Relaxed structures: In0.25Ga0.75As0.125P0.875/Al0.8125Ga0.1875As0.125P0.875 on GaP(001)

Each layer is strained to the substrate's lattice, and an alloy is one quasirandom cell.

Bulk In0.25Ga0.75As0.125P0.875, strained in its (001) plane (2 As, 12 Ga, 4 In and 14 P atoms), relaxed in r2SCAN+rVV10:
32
Lattice="7.6863 0 0 0 7.6863 0 0 0 11.4027" pbc="T T T"
Ga 3.868 0.01 0.747
In 7.67 0.023 0.742
Ga 3.861 3.832 0.741
In 7.674 3.816 0.738
P 5.67 0.001 2.233
P 2.032 3.848 2.194
P 5.658 3.836 2.217
P 2.021 7.678 2.212
Ga 5.678 1.923 3.545
Ga 2.019 1.932 3.554
Ga 1.973 5.749 3.59
Ga 5.717 5.756 3.583
As 7.673 1.995 4.87
P 7.679 5.688 4.892
P 3.868 1.914 5.004
P 3.852 5.777 5.023
Ga 3.897 3.835 6.349
Ga 3.866 0.016 6.395
Ga 7.616 3.87 6.377
In 7.665 7.659 6.435
As 1.932 3.766 7.729
P 2.04 0.091 7.825
P 5.732 3.851 7.82
P 5.645 7.679 7.914
Ga 5.715 1.938 9.237
Ga 1.981 1.909 9.27
Ga 5.689 5.747 9.251
In 1.979 5.784 9.288
P 0.001 1.916 10.513
P 7.572 5.765 10.606
P 3.856 1.931 10.729
P 3.94 5.757 10.82

A superlattice of the two layers (19 Al, 7 As, 23 Ga, 6 In and 41 P atoms), relaxed in r2SCAN:
96
Lattice="7.6863 0 0 0 7.6863 0 0 0 33.6956" pbc="T T T"
Ga 3.838 3.862 0.719
In 0.003 3.886 0.8
In 0.021 7.646 0.811
Ga 3.821 7.662 0.766
P 2.051 3.862 2.235
P 5.634 3.868 2.213
P 5.654 7.656 2.227
P 2.033 7.665 2.288
Ga 5.669 1.923 3.518
Ga 2.022 1.94 3.586
Ga 5.7 5.757 3.617
Ga 1.985 5.742 3.651
As 7.657 1.996 4.873
P 7.671 5.687 4.918
P 3.881 1.914 5.019
P 3.858 5.775 5.075
Ga 3.871 0.023 6.426
Ga 3.904 3.826 6.378
Ga 7.61 3.865 6.392
In 7.664 7.666 6.456
As 1.931 3.761 7.746
P 2.041 0.092 7.85
P 5.736 3.849 7.844
P 5.648 7.68 7.943
Ga 1.986 1.91 9.294
Ga 5.718 1.942 9.258
Ga 5.692 5.743 9.274
In 1.982 5.778 9.314
P 0.001 1.919 10.527
P 7.571 5.765 10.628
P 3.864 1.941 10.753
P 3.947 5.748 10.85
Ga 3.883 0.016 12.16
In 7.654 0.03 12.156
Ga 3.87 3.828 12.194
In 7.673 3.812 12.156
P 2.022 0 13.587
P 2.016 3.843 13.624
P 5.669 0.017 13.671
P 5.681 3.825 13.671
Ga 2.001 1.907 14.959
Ga 5.69 1.923 15.026
Ga 1.959 5.779 14.969
Ga 5.735 5.763 15.009
P 0.018 5.779 16.331
As 0.022 1.909 16.363
P 3.824 1.912 16.431
P 3.831 5.777 16.387
Al 0.056 3.896 17.74
Ga 3.799 3.865 17.74
Al 0.009 7.636 17.791
Al 3.837 7.668 17.785
As 5.768 3.854 19.143
P 1.929 3.864 19.161
P 1.93 7.664 19.165
P 5.759 7.663 19.153
Al 1.96 1.922 20.502
Al 5.725 1.878 20.536
Al 1.929 5.763 20.563
Ga 5.754 5.796 20.589
As 0.007 1.918 21.929
P 3.835 1.914 21.932
P 0.006 5.77 21.937
P 3.835 5.771 21.953
Al 3.84 0.003 23.323
Ga 3.845 3.842 23.313
Al 7.684 3.882 23.337
Al 0.004 7.649 23.347
P 1.923 3.848 24.696
P 5.763 3.847 24.698
P 1.926 7.681 24.698
P 5.761 7.682 24.701
Al 1.916 1.918 26.06
Al 5.77 1.924 26.068
Al 1.921 5.768 26.066
Al 5.766 5.763 26.074
P 3.839 1.915 27.419
P 3.838 5.774 27.417
P 0.004 1.915 27.45
P 0.005 5.77 27.452
Al 0 0.001 28.846
Al 0.042 3.842 28.815
Ga 3.809 3.852 28.761
Al 3.842 7.681 28.794
P 1.955 3.846 30.194
As 5.738 3.839 30.207
P 1.952 7.682 30.188
P 5.733 7.681 30.193
Al 2.008 1.917 31.554
Al 5.674 1.869 31.607
Al 1.955 5.768 31.571
Ga 5.723 5.807 31.623
As 0.012 1.917 32.876
P 0.012 5.772 32.868
P 3.822 5.778 33.032
P 3.825 1.903 33.071
